Relaxed structures from a DFT study of these cases:
- the sublimation ZnCl2(s) → ZnCl2(g); framework structure, 12 formula units per primitive cell
- the sublimation 2 ZnCl2(s) → Zn2Cl4(g); framework structure, 12 formula units per primitive cell
- gaseous ZnCl2 in the saturated vapor over solid ZnCl2; framework structure, 12 formula units per primitive cell
- gaseous Zn2Cl4 in the saturated vapor over solid ZnCl2; framework structure, 12 formula units per primitive cell
- gaseous Zn2Cl4, the dimer of ZnCl2; 12 formula units per primitive cell

They can include metastable forms, forms that only their symmetry keeps from distorting, and reference structures, such as a clean host or a free molecule. Many lattices were held, and may come from another functional.

The crystal (ZnCl2), relaxed in rev-vdW-DF2 with the lattice free:
{"group": "P2_1/c", "cell": {"a": 6.496, "b": 11.157, "c": 13.758, "beta": 117.82}, "sites": [["Cl", "4e", 0.0357, 0.504, 0.3748], ["Cl", "4e", 0.0437, 0.6703, 0.8744], ["Cl", "4e", 0.0443, 0.1684, 0.3792], ["Cl", "4e", 0.4556, 0.003, 0.6225], ["Cl", "4e", 0.462, 0.6675, 0.6249], ["Cl", "4e", 0.4784, 0.1632, 0.1273], ["Zn", "4e", 0.1438, 0.1645, 0.814], ["Zn", "4e", 0.2343, 0.1746, 0.568], ["Zn", "4e", 0.3589, 0.5001, 0.6894]]}

A free molecule (4 Cl and 2 Zn atoms), relaxed in rev-vdW-DF2:
6
pbc="F F F"
Cl 2.402 -1.61 -2.242
Cl 1.05 1.287 0.201
Cl -2.402 1.61 2.242
Cl -1.05 -1.287 -0.201
Zn 1.025 -0.687 -0.957
Zn -1.025 0.687 0.957
